Relaxed structures from a DFT study of NH2 adsorbed on bare Ir(111)

They can include metastable forms and reference structures, such as a clean host or a free molecule. Learned potentials proposed many of the starting structures, and made any amorphous part.

A slab (H2Ir64N), relaxed in r2SCAN+rVV10 with the first 32 atoms held:
67
Lattice="10.8437 0 0 -5.4218 9.3909 0 0 0 24" pbc="T T F"
Ir 0 1.565 5
Ir 2.711 1.565 5
Ir 5.422 1.565 5
Ir 8.133 1.565 5
Ir -1.355 3.913 5
Ir 1.355 3.913 5
Ir 4.066 3.913 5
Ir 6.777 3.913 5
Ir -2.711 6.261 5
Ir 0 6.261 5
Ir 2.711 6.261 5
Ir 5.422 6.261 5
Ir -4.066 8.608 5
Ir -1.355 8.608 5
Ir 1.355 8.608 5
Ir 4.066 8.608 5
Ir 1.355 0.783 7.213
Ir 4.066 0.783 7.213
Ir 6.777 0.783 7.213
Ir 9.488 0.783 7.213
Ir 0 3.13 7.213
Ir 2.711 3.13 7.213
Ir 5.422 3.13 7.213
Ir 8.133 3.13 7.213
Ir -1.355 5.478 7.213
Ir 1.355 5.478 7.213
Ir 4.066 5.478 7.213
Ir 6.777 5.478 7.213
Ir -2.711 7.826 7.213
Ir 0 7.826 7.213
Ir 2.711 7.826 7.213
Ir 5.422 7.826 7.213
Ir -1.351 2.344 9.389
Ir 1.36 2.339 9.392
Ir 4.068 2.337 9.387
Ir 6.781 2.345 9.385
Ir -2.709 4.698 9.388
Ir 0.007 4.694 9.388
Ir 2.717 4.691 9.39
Ir 5.432 4.699 9.387
Ir -1.354 7.042 9.393
Ir 1.36 7.038 9.388
Ir 4.076 7.043 9.392
Ir -4.063 7.073 9.433
Ir -5.416 9.387 9.407
Ir -2.736 9.372 9.434
Ir -0.001 9.388 9.388
Ir 2.717 9.39 9.389
Ir -0.01 1.589 11.558
Ir 2.721 1.589 11.559
Ir 5.428 1.565 11.561
Ir 8.133 1.565 11.564
Ir -1.35 3.906 11.561
Ir 1.363 3.914 11.563
Ir 4.074 3.908 11.565
Ir 6.781 3.907 11.561
Ir -2.683 6.226 11.56
Ir 5.407 6.239 11.559
Ir 0.008 6.256 11.567
Ir 2.714 6.253 11.563
Ir -1.312 8.601 11.56
Ir 1.364 8.607 11.561
Ir 4.041 8.604 11.558
Ir -4.035 8.591 11.696
N -4.081 8.608 13.618
H -4.817 9.056 14.146
H -3.368 8.172 14.185

A slab (H2Ir64N), relaxed in rev-vdW-DF2 with the first 32 atoms held:
67
Lattice="10.9141 0 0 -5.4571 9.4519 0 0 0 24.156" pbc="T T F"
Ir 0 1.575 5.033
Ir 2.729 1.575 5.033
Ir 5.457 1.575 5.033
Ir 8.186 1.575 5.033
Ir -1.364 3.938 5.033
Ir 1.364 3.938 5.033
Ir 4.092 3.938 5.033
Ir 6.821 3.938 5.033
Ir -2.729 6.302 5.033
Ir 0 6.302 5.033
Ir 2.729 6.302 5.033
Ir 5.457 6.302 5.033
Ir -4.092 8.664 5.033
Ir -1.364 8.664 5.033
Ir 1.364 8.664 5.033
Ir 4.092 8.664 5.033
Ir 1.364 0.788 7.26
Ir 4.092 0.788 7.26
Ir 6.821 0.788 7.26
Ir 9.55 0.788 7.26
Ir 0 3.15 7.26
Ir 2.729 3.15 7.26
Ir 5.457 3.15 7.26
Ir 8.186 3.15 7.26
Ir -1.364 5.514 7.26
Ir 1.364 5.514 7.26
Ir 4.092 5.514 7.26
Ir 6.821 5.514 7.26
Ir -2.729 7.877 7.26
Ir 0 7.877 7.26
Ir 2.729 7.877 7.26
Ir 5.457 7.877 7.26
Ir 0.015 0.001 9.448
Ir -1.35 2.366 9.448
Ir 6.826 2.359 9.449
Ir -2.72 4.721 9.445
Ir 5.459 4.721 9.45
Ir -4.09 7.087 9.444
Ir 2.736 9.451 9.436
Ir 1.375 2.364 9.461
Ir 4.1 2.358 9.454
Ir 0.007 4.748 9.479
Ir 2.733 4.726 9.454
Ir -1.36 7.087 9.457
Ir 1.36 7.083 9.461
Ir 4.095 7.086 9.452
Ir -2.705 9.437 9.48
Ir -0.001 9.443 9.464
Ir 0.004 1.577 11.64
Ir 2.742 1.571 11.642
Ir 5.465 1.585 11.641
Ir 8.2 1.581 11.636
Ir -1.364 3.929 11.636
Ir 1.368 3.944 11.642
Ir 4.096 3.934 11.643
Ir 6.821 3.924 11.638
Ir -2.794 6.266 11.613
Ir 2.745 6.297 11.645
Ir 5.446 6.299 11.636
Ir -4.102 8.661 11.639
Ir 1.435 8.697 11.605
Ir 4.108 8.67 11.634
Ir -0.013 6.301 11.739
Ir -1.362 8.65 11.74
N -0.656 7.493 13.339
H -1.381 7.076 13.93
H 0.076 7.912 13.92

A slab (H2Ir64N), relaxed in vdW-DF2 with the first 32 atoms held:
67
Lattice="11.2731 0 0 -5.6365 9.7628 0 0 0 24.9504" pbc="T T F"
Ir 0 1.627 5.198
Ir 2.818 1.627 5.198
Ir 5.637 1.627 5.198
Ir 8.455 1.627 5.198
Ir -1.409 4.068 5.198
Ir 1.409 4.068 5.198
Ir 4.227 4.068 5.198
Ir 7.045 4.068 5.198
Ir -2.818 6.509 5.198
Ir 0 6.509 5.198
Ir 2.818 6.509 5.198
Ir 5.637 6.509 5.198
Ir -4.227 8.949 5.198
Ir -1.409 8.949 5.198
Ir 1.409 8.949 5.198
Ir 4.227 8.949 5.198
Ir 1.409 0.814 7.499
Ir 4.227 0.814 7.499
Ir 7.045 0.814 7.499
Ir 9.864 0.814 7.499
Ir 0 3.254 7.499
Ir 2.818 3.254 7.499
Ir 5.637 3.254 7.499
Ir 8.455 3.254 7.499
Ir -1.409 5.695 7.499
Ir 1.409 5.695 7.499
Ir 4.227 5.695 7.499
Ir 7.045 5.695 7.499
Ir -2.818 8.136 7.499
Ir 0 8.136 7.499
Ir 2.818 8.136 7.499
Ir 5.637 8.136 7.499
Ir 8.46 0 9.737
Ir -2.81 4.878 9.749
Ir -4.225 7.322 9.748
Ir 0.018 0.005 9.752
Ir -1.393 2.448 9.752
Ir 1.419 2.444 9.77
Ir 4.233 2.436 9.759
Ir 7.048 2.438 9.754
Ir 0.007 4.916 9.797
Ir 2.819 4.883 9.76
Ir 5.635 4.877 9.754
Ir -1.407 7.321 9.764
Ir 1.401 7.318 9.77
Ir 4.228 7.321 9.756
Ir -2.788 9.746 9.798
Ir -0.004 9.752 9.773
Ir 0.002 1.629 12.021
Ir 2.835 1.622 12.025
Ir 5.645 1.639 12.024
Ir 8.47 1.637 12.017
Ir 7.043 4.047 12.02
Ir -1.411 4.058 12.018
Ir 1.411 4.078 12.026
Ir 4.227 4.064 12.025
Ir -2.909 6.461 11.99
Ir 2.834 6.507 12.028
Ir 5.617 6.508 12.016
Ir -4.241 8.947 12.021
Ir 1.499 8.994 11.979
Ir 4.246 8.957 12.015
Ir -0.021 6.5 12.148
Ir -1.419 8.938 12.149
N -0.683 7.741 13.777
H -1.399 7.329 14.371
H 0.042 8.156 14.357

A slab (H2Ir64N), relaxed in RPBE with the first 32 atoms held:
67
Lattice="10.9911 0 0 -5.4956 9.5186 0 0 0 24.3264" pbc="T T F"
Ir 0 1.586 5.068
Ir 2.748 1.586 5.068
Ir 5.496 1.586 5.068
Ir 8.244 1.586 5.068
Ir -1.373 3.966 5.068
Ir 1.373 3.966 5.068
Ir 4.121 3.966 5.068
Ir 6.869 3.966 5.068
Ir -2.748 6.346 5.068
Ir 0 6.346 5.068
Ir 2.748 6.346 5.068
Ir 5.496 6.346 5.068
Ir -4.121 8.725 5.068
Ir -1.373 8.725 5.068
Ir 1.373 8.725 5.068
Ir 4.121 8.725 5.068
Ir 1.373 0.794 7.311
Ir 4.121 0.794 7.311
Ir 6.869 0.794 7.311
Ir 9.617 0.794 7.311
Ir 0 3.173 7.311
Ir 2.748 3.173 7.311
Ir 5.496 3.173 7.311
Ir 8.244 3.173 7.311
Ir -1.373 5.553 7.311
Ir 1.373 5.553 7.311
Ir 4.121 5.553 7.311
Ir 6.869 5.553 7.311
Ir -2.748 7.932 7.311
Ir 0 7.932 7.311
Ir 2.748 7.932 7.311
Ir 5.496 7.932 7.311
Ir 0.016 0.001 9.512
Ir -1.359 2.384 9.511
Ir 1.385 2.38 9.526
Ir 4.129 2.374 9.518
Ir 6.874 2.375 9.512
Ir -2.74 4.754 9.508
Ir 0.007 4.784 9.546
Ir 2.751 4.759 9.518
Ir 5.497 4.755 9.513
Ir -4.118 7.137 9.508
Ir -1.369 7.137 9.522
Ir 1.369 7.133 9.525
Ir 4.124 7.136 9.515
Ir -2.722 9.503 9.547
Ir -0.001 9.509 9.528
Ir 2.754 9.517 9.5
Ir 0.003 1.588 11.719
Ir 2.762 1.582 11.721
Ir 5.503 1.597 11.719
Ir 8.257 1.593 11.714
Ir -1.374 3.956 11.714
Ir 1.377 3.973 11.722
Ir 4.124 3.962 11.721
Ir 6.868 3.95 11.717
Ir -2.818 6.308 11.69
Ir 2.764 6.342 11.723
Ir 5.482 6.343 11.714
Ir -4.132 8.723 11.717
Ir 4.138 8.731 11.712
Ir 1.448 8.761 11.681
Ir -0.017 6.347 11.828
Ir -1.372 8.708 11.829
N -0.663 7.544 13.444
H -1.384 7.13 14.036
H 0.065 7.961 14.026
